Relaxed surfaces of GaInN2 (R3m)

Miller indices refer to the conventional cell with roughly a = 3.3 Å, c = 16.5 Å. A slab's termination, or an adsorbate's site, needn't be the most stable one. Unless it was free, the lattice is the bulk crystal's, which may come from another functional.

A (11-20) slab (7 Ga, 7 In and 14 N atoms), relaxed in r2SCAN:
28
Lattice="5.81 0 0 1.9367 5.5231 0 0 0 24.4032" pbc="T T F"
N 5.834 1.897 6.966
In 4.013 2.82 7.193
N 3.768 4.858 7.398
Ga 0.165 0.143 7.55
In 6.778 2.782 8.713
N 2.893 1.92 8.768
Ga 2.876 0 8.896
N 6.721 4.933 8.92
N 5.811 1.965 10.47
In 3.845 2.779 10.494
Ga 5.797 0.035 10.581
N 3.843 4.951 10.575
Ga 2.874 0.031 12.202
N 2.892 1.961 12.202
In 6.745 2.781 12.202
N 6.745 4.96 12.202
Ga 5.797 0.035 13.822
N 3.843 4.951 13.828
N 5.811 1.965 13.933
In 3.845 2.779 13.91
Ga 2.876 0 15.508
N 6.721 4.933 15.484
N 2.893 1.92 15.635
In 6.778 2.782 15.69
Ga 0.165 0.143 16.853
N 3.768 4.858 17.005
In 4.013 2.82 17.21
N 5.834 1.897 17.437

A (01-18) slab (7 Ga, 7 In and 14 N atoms), relaxed in r2SCAN with the first 12 atoms held:
28
Lattice="3.3544 0 0 0 9.514 0 0 0 24.6574" pbc="T T F"
N 0 5.912 10.543
N 0 1.297 10.742
Ga 1.677 2.433 10.667
In 1.677 7.185 10.66
N 1.677 3.547 12.229
In 0 4.819 12.346
Ga 0 0.067 12.353
N 1.677 8.445 12.428
N 0 1.181 13.916
In 1.677 2.454 14.033
Ga 1.677 7.216 14.039
N 0 6.08 14.115
N 0 1.312 7.029
In 1.677 2.439 7.319
N 0 5.883 7.462
Ga 1.677 6.751 7.629
In 0 0.096 8.805
N 1.677 8.289 8.781
Ga 0 4.716 9.027
N 1.677 3.665 9.108
N 1.677 3.828 15.708
Ga 0 4.871 15.718
N 1.677 8.282 15.708
In 0 0.069 15.775
Ga 1.677 2.453 17.075
N 0 1.623 17.287
In 1.677 6.853 17.299
N 0 5.711 17.469

A (02-21) slab (16 Ga, 16 In and 32 N atoms), relaxed in r2SCAN with the first 22 atoms held:
64
Lattice="6.7088 0 0 -1.6772 11.0886 0 0 0 25.9156" pbc="T T F"
N 0 7.101 10.956
N 3.354 7.101 10.956
In 1.677 2.345 11.511
In 5.032 2.345 11.511
N 1.677 4.508 11.7
N 5.032 4.508 11.7
Ga 1.677 10.606 12.235
Ga 5.032 10.606 12.235
N 0 1.43 12.403
N 3.354 1.43 12.403
In 0 7.763 12.958
In 3.354 7.763 12.958
N 0 9.926 13.147
N 3.354 9.926 13.147
Ga 1.677 4.935 13.682
Ga 5.032 4.935 13.682
N 1.677 6.847 13.85
N 5.032 6.847 13.85
In 0 2.092 14.405
In 3.354 2.092 14.405
N 0 4.255 14.594
N 3.354 4.255 14.594
N 3.355 10.012 6.185
N 3.354 10.132 7.271
In 0 8.577 7.497
N 1.694 7.378 7.915
N 5.018 7.371 7.912
In 0.008 2.542 8.308
In 3.348 2.556 8.271
Ga 1.671 5.585 8.302
Ga 5.041 5.577 8.3
N 0.003 4.706 8.89
N 3.353 4.743 8.891
N 1.684 1.639 9.413
N 5.027 1.69 9.432
Ga 0.001 10.802 9.358
Ga 3.353 10.941 9.737
In 1.708 7.985 9.973
In 5 7.983 9.969
N 1.694 10.149 10.316
N 5.014 10.149 10.316
Ga 0.001 5.185 10.87
Ga 3.353 5.177 10.868
Ga 0.014 10.255 14.981
Ga 3.34 10.266 14.984
N 1.684 1.041 15.535
N 5.026 1.065 15.546
N 5.03 9.768 15.838
In 5.03 7.579 15.885
N 1.679 9.732 15.886
In 1.678 7.509 16.179
Ga 0.029 4.784 16.555
Ga 3.325 4.783 16.555
Ga 0.009 0.326 16.817
Ga 3.344 0.312 16.842
N -0.094 6.688 16.918
N 3.448 6.686 16.92
N 1.677 4.162 17.241
N 5.032 4.284 17.413
In 1.677 2.398 18.21
In 5.031 2.383 18.21
N 0 1.172 18.427
N 3.354 1.175 18.442
In 5.031 6.26 18.655

A (01-15) slab (7 Ga, 7 In and 14 N atoms), relaxed in r2SCAN with the first 12 atoms held:
28
Lattice="3.3544 0 0 1.6772 7.3448 0 0 0 28.712" pbc="T T F"
Ga 1.677 3.534 11.539
N 3.354 2.446 11.873
In 3.354 6.243 12.626
N 1.677 4.977 12.804
Ga 3.354 1.619 13.723
N 1.677 0.531 14.057
In 1.677 4.328 14.81
N 3.354 3.062 14.989
Ga 3.354 7.049 15.908
N 1.677 5.961 16.242
In 3.354 2.413 16.995
N 1.677 1.147 17.173
N 3.354 6.17 7.61
Ga 1.677 7.041 7.567
In 1.677 2.829 8.101
N 3.354 1.512 8.229
Ga 3.354 5.387 9.415
N 1.677 4.321 9.688
In 3.354 0.871 10.41
N 3.354 6.926 10.594
Ga 1.677 5.136 18.076
N 3.354 4.117 18.324
In 1.677 0.463 19.224
N 1.677 6.533 19.441
N 1.677 2.289 20.217
Ga 3.354 3.2 20.227
In 1.677 5.506 21.313
N 3.354 4.457 21.716
